Relaxed point defects in YF3 (Pnma)

Each is one defect in a periodic cell, named by the atoms that it adds and removes. Nearby atoms may have rearranged, and its site needn't be the most stable one. Unless it was free, the lattice is the bulk crystal's, which may come from another functional.

Sr in place of one Y atom (F144SrY47, charge -1), relaxed in r2SCAN:
192
Lattice="0 -13.7245 0 12.7558 -6.8623 0 0 -6.8623 13.1237" pbc="T T T"
Sr 0.865 -12.009 0.229
Y 7.231 -12.009 0.275
Y 0.838 -5.147 0.287
Y 7.219 -5.147 0.274
F 3.359 -15.47 0.398
F 9.688 -15.424 0.379
F 9.688 -8.594 0.379
F 3.359 -8.547 0.398
F 11.573 -20.222 0.529
F 11.573 -17.521 0.529
F 11.693 -13.288 0.535
F 11.693 -10.73 0.535
F 5.331 -6.426 0.532
F 5.331 -3.866 0.533
F 5.385 -13.314 0.556
F 5.384 -10.704 0.557
F 8.514 -17.589 1.661
F 2.236 -13.341 1.741
F 8.519 -13.29 1.669
F 2.237 -10.677 1.74
F 8.518 -10.727 1.67
F 2.142 -6.427 1.677
F 8.515 -6.428 1.66
F 2.142 -3.867 1.678
F 6.541 -15.463 1.807
F 0.141 -8.562 1.833
F 6.541 -8.555 1.807
F 0.141 -1.731 1.834
Y 10.423 -18.871 1.906
Y 4.044 -12.009 1.915
Y 10.407 -12.009 1.926
Y 4.03 -5.147 1.922
Y 2.371 -15.434 2.473
Y 8.737 -15.444 2.461
Y 2.371 -8.584 2.474
Y 8.737 -8.573 2.461
F 6.261 -12.009 2.591
F 12.617 -12.009 2.583
F 6.24 -5.147 2.586
F 12.535 -18.871 2.677
F 4.257 -16.735 2.73
F 4.307 -14.179 2.738
F 10.621 -14.153 2.722
F 10.622 -9.864 2.721
F 4.308 -9.839 2.738
F 4.256 -7.282 2.731
F 10.605 -16.713 2.753
F 10.604 -7.305 2.754
F 7.444 -16.727 3.862
F 1.06 -14.169 3.88
F 7.443 -14.162 3.857
F 1.06 -9.85 3.88
F 7.443 -9.854 3.857
F 1.067 -7.291 3.87
F 7.444 -7.289 3.861
F 1.068 -3.003 3.87
F 9.429 -18.871 4.004
F 3.076 -12.009 4.031
F 9.431 -12.008 4.002
F 3.057 -5.147 4.007
Y 5.555 -15.446 4.115
Y 11.925 -15.441 4.107
Y 5.555 -8.571 4.115
Y 11.925 -8.578 4.107
Y 0.842 -12.009 4.649
Y 7.225 -18.871 4.653
Y 7.218 -12.009 4.652
Y 0.845 -5.147 4.657
F 3.344 -15.444 4.776
F 9.709 -15.432 4.775
F 3.343 -8.573 4.777
F 9.709 -8.586 4.775
F 11.709 -20.167 4.937
F 5.333 -17.592 4.917
F 11.709 -17.576 4.937
F 5.342 -13.296 4.922
F 11.706 -13.289 4.9
F 5.342 -10.722 4.922
F 11.705 -10.729 4.9
F 5.333 -6.426 4.917
F 8.511 -20.154 6.047
F 8.51 -17.589 6.048
F 8.51 -13.29 6.041
F 8.509 -10.729 6.042
F 2.143 -17.589 6.051
F 2.137 -13.295 6.054
F 2.136 -10.723 6.054
F 2.143 -6.428 6.051
F 0.146 -15.452 6.193
F 6.521 -15.447 6.188
F 0.146 -8.567 6.193
F 6.521 -8.571 6.188
Y 4.031 -18.871 6.31
Y 10.405 -18.872 6.292
Y 4.028 -12.009 6.29
Y 10.41 -12.009 6.294
Y 2.357 -15.44 6.845
Y 8.729 -15.441 6.838
Y 2.357 -8.578 6.845
Y 8.729 -8.578 6.838
F 12.623 -12.009 6.94
F 6.24 -18.872 6.96
F 12.617 -18.871 6.96
F 6.236 -12.01 6.958
F 10.618 -21.017 7.094
F 4.25 -16.725 7.097
F 10.618 -16.726 7.094
F 4.249 -14.159 7.095
F 10.615 -14.167 7.065
F 4.249 -9.858 7.094
F 10.615 -9.852 7.065
F 4.249 -7.292 7.098
F 7.431 -21.018 8.23
F 1.065 -16.725 8.24
F 7.431 -16.725 8.23
F 1.058 -14.156 8.227
F 7.425 -14.159 8.221
F 1.058 -9.863 8.228
F 7.425 -9.859 8.22
F 1.065 -7.293 8.241
F 3.043 -18.871 8.382
F 9.424 -18.871 8.366
F 3.052 -12.009 8.365
F 9.406 -12.009 8.35
Y 11.919 -22.303 8.474
Y 5.541 -15.442 8.487
Y 11.919 -15.44 8.474
Y 5.541 -8.576 8.487
Y 0.824 -18.871 9.045
Y 7.217 -18.872 9.028
Y 0.839 -12.009 9.026
Y 7.208 -12.009 9.019
F 9.701 -22.297 9.122
F 3.333 -15.442 9.136
F 9.701 -15.446 9.122
F 3.332 -8.578 9.136
F 11.663 -24.441 9.206
F 11.663 -13.302 9.207
F 5.328 -20.154 9.284
F 11.699 -20.151 9.269
F 5.327 -17.59 9.283
F 11.699 -17.591 9.269
F 5.322 -13.293 9.278
F 5.321 -10.727 9.277
F 8.517 -20.153 10.41
F 8.517 -17.59 10.41
F 2.144 -13.288 10.406
F 8.5 -13.298 10.395
F 2.144 -10.731 10.407
F 8.499 -10.719 10.395
F 6.526 -22.304 10.549
F 2.138 -20.151 10.453
F 2.138 -17.592 10.454
F 0.144 -15.422 10.527
F 6.526 -15.438 10.549
F 0.143 -8.596 10.528
Y 10.392 -12.009 10.638
Y 4.033 -18.872 10.695
Y 10.409 -18.871 10.665
Y 4.029 -12.009 10.671
F 12.561 -25.733 11.149
Y 8.736 -22.303 11.205
Y 2.351 -15.425 11.221
Y 8.736 -15.439 11.205
Y 2.351 -8.594 11.221
F 6.253 -18.871 11.325
F 12.611 -18.871 11.317
F 6.238 -12.009 11.32
F 10.619 -23.569 11.423
F 10.619 -14.172 11.424
F 4.26 -21.043 11.462
F 10.624 -21.013 11.461
F 4.261 -16.7 11.463
F 10.624 -16.729 11.461
F 4.255 -14.147 11.465
F 4.255 -9.872 11.464
F 7.433 -23.588 12.591
F 7.449 -21.023 12.591
F 7.449 -16.72 12.591
F 1.059 -16.579 12.61
F 7.434 -14.154 12.592
F 1.051 -14.102 12.589
F 1.051 -9.915 12.59
F 1.059 -7.439 12.61
F 9.433 -18.871 12.742
F 3.056 -12.009 12.748
F 9.384 -12.008 12.695
F 3.282 -18.872 12.786
Y 5.552 -22.304 12.86
Y 11.916 -22.305 12.865
Y 5.552 -15.438 12.861
Y 11.916 -15.438 12.865
